Crystal record: CaZrSO6 (P312)

CaZrSO6 was modelled from CaZrTeO6 (P312; itself a constructed crystal) by replacing Te by S.

Method
The geometry is from r2SCAN (VASP, 520 eV cutoff) under symmetry constraints. Values from the hybrid HSE06 (VASP) and PBEsol (VASP) follow a separate relaxation.

Computing times, on virtual CPUs of a shared Intel Xeon server
Method | k-points | One run
r2SCAN (VASP) | 5×5×5 | not given
PBEsol (VASP) | 5×5×5 | not given
MS2 (GPAW) | 5×5×5 | 6.3 min on 2 CPUs
DD-r2SCANH (VASP) | 3×3×3 | not given
HSE06 (VASP) | 3×3×3 | not given
RPA@r2SCAN (VASP) | n/a | not given
One run is the wall time to compute the 9-atom cell from scratch, at fixed geometry with those k-points, plus any analysis of its bands, orbitals and charges, which differs between methods. One run of DD-r2SCANH (VASP) leaves out the run for its permittivity. Semilocal runs correct the energies, forces and stresses of HSE06 (VASP) for a coarse k-mesh, and a single run's time leaves them out. The RPA's time for a cell covers about twenty starts of its program, on the primitive cell and several k-meshes, which count as one run.

The formation energy's elemental references include the S8 molecule. The HSE06 k-mesh is coarse, which can put its gap about 0.05 eV off.

Properties
Property | Method and value
Band gap (eV) | r2SCAN gives 2.83, HSE06 gives 4.13, PBEsol gives 2.32
Formation energy (eV/atom) | r2SCAN gives −2.364, HSE06 gives −2.264, PBEsol gives −2.284
Volume per atom (Å³) | r2SCAN gives 12.09, HSE06 gives 12.04, PBEsol gives 11.98
Bulk modulus (GPa) | r2SCAN gives 119, PBEsol gives 115
Harmonic-mean electron mass (m_e) | r2SCAN gives 0.600, HSE06 gives 0.605, PBEsol gives 0.579
Mean electronic permittivity | PBEsol gives 3.91

In r2SCAN the gap is indirect; the valence edge is mainly O p.

Stability
At 0 K, PBEsol finds a vibration that is very soft or unstable, though BEEF-vdW in the program VASP finds no imaginary vibration at the zone centre. The RPA's numerical error is about 5 meV per atom in a crystal with a clear gap and 15 in one without, or at times three times that, so it doesn't resolve smaller differences. In RPA@r2SCAN (VASP), at the r2SCAN geometry, this crystal's formation energy from the elements is −2.289 eV/atom.

Structure
{"space_group": "P312 (No. 149)", "abc_angstrom": [5.086, 5.086, 4.859], "angles": [90, 90, 120], "sites": [["O", "6l", 0.6567, 0.0586, 0.3004], ["Ca", "1a", 0, 0, 0], ["Zr", "1d", 0.3333, 0.6667, 0.5], ["S", "1f", 0.6667, 0.3333, 0.5]]}

Ca has 6 O at 2.41 Å; Zr has 6 O at 2.08 Å; S has 6 O at 1.68 Å.